Relaxed surfaces of CdInPS (R3m)

Miller indices refer to the conventional cell with roughly a = 4.2 Å, c = 20.6 Å. A slab's termination, or an adsorbate's site, needn't be the most stable one. Unless it was free, the lattice is the bulk crystal's, which may come from another functional.

A (11-20) slab (7 Cd, 7 In, 7 P and 7 S atoms), relaxed in r2SCAN+rVV10:
28
Lattice="7.1828 0 0 2.3943 6.7919 0 0 0 26.8209" pbc="T T F"
P 7.31 2.636 6.895
S 4.757 5.818 7.117
Cd 0.214 0.25 7.62
In 5.103 3.443 7.647
In 8.3 3.302 9.141
Cd 5.921 6.716 9.195
P 3.506 2.454 9.281
S 8.325 5.834 9.296
P 7.149 2.518 11.296
S 4.73 5.796 11.323
In 4.73 3.261 11.364
Cd 9.532 6.775 11.371
P 3.513 2.456 13.41
In 8.309 3.292 13.41
S 8.32 5.823 13.41
Cd 5.909 6.715 13.41
Cd 9.532 6.775 15.449
P 7.149 2.518 15.525
In 4.73 3.261 15.457
S 4.73 5.796 15.498
P 3.506 2.454 17.54
S 8.325 5.834 17.525
Cd 5.921 6.716 17.626
In 8.3 3.302 17.68
Cd 0.214 0.25 19.201
In 5.103 3.443 19.174
S 4.757 5.818 19.704
P 7.31 2.636 19.926

A (01-18) slab (7 Cd, 7 In, 7 P and 7 S atoms), relaxed in r2SCAN+rVV10 with the first 12 atoms held:
28
Lattice="4.147 0 0 0 11.7409 0 0 0 26.9169" pbc="T T F"
S 0 1.456 11.345
Cd 2.073 2.974 11.417
P 0 7.367 11.403
In 2.073 8.804 11.359
In 0 5.875 13.437
S 2.073 10.268 13.423
Cd 0 0.045 13.494
P 2.073 4.438 13.48
In 2.073 2.945 15.514
S 0 7.338 15.5
P 0 1.508 15.558
Cd 2.073 8.856 15.572
S 0 7.178 7.019
P 0 1.373 7.056
Cd 2.073 8.415 7.621
In 2.073 2.572 7.717
Cd 0 6.014 9.245
In 0 11.728 9.224
S 2.073 4.448 9.307
P 2.073 10.291 9.305
S 2.073 4.482 17.531
In 0 11.737 17.622
P 2.073 10.307 17.652
Cd 0 6.038 17.771
Cd 2.073 2.619 19.169
In 2.073 8.423 19.335
S 0 1.401 19.741
P 0 7.211 20.012

A (01-15) slab (6 Cd, 6 In, 6 P and 6 S atoms), relaxed in r2SCAN+rVV10 with the first 10 atoms held:
24
Lattice="4.147 0 0 2.0735 9.0531 0 0 0 29.5245" pbc="T T F"
P 4.147 8.575 11.557
Cd 2.073 4.303 12.579
S 4.147 2.808 12.858
In 4.147 7.589 13.879
P 2.073 6.2 14.251
Cd 4.147 1.928 15.273
S 2.073 0.434 15.552
In 2.073 5.214 16.574
P 4.147 3.826 16.946
Cd 4.147 8.607 17.968
S 4.147 7.291 7.332
Cd 2.073 8.602 7.646
In 2.073 3.21 8.72
P 4.147 1.82 8.769
Cd 4.147 6.737 9.813
S 2.073 5.208 10.149
In 4.147 0.919 11.242
S 2.073 7.115 18.212
In 4.147 2.959 19.376
P 2.073 1.511 19.556
Cd 2.073 6.19 20.794
S 4.147 4.753 21.014
In 2.073 0.045 21.606
P 2.073 8.095 22.506
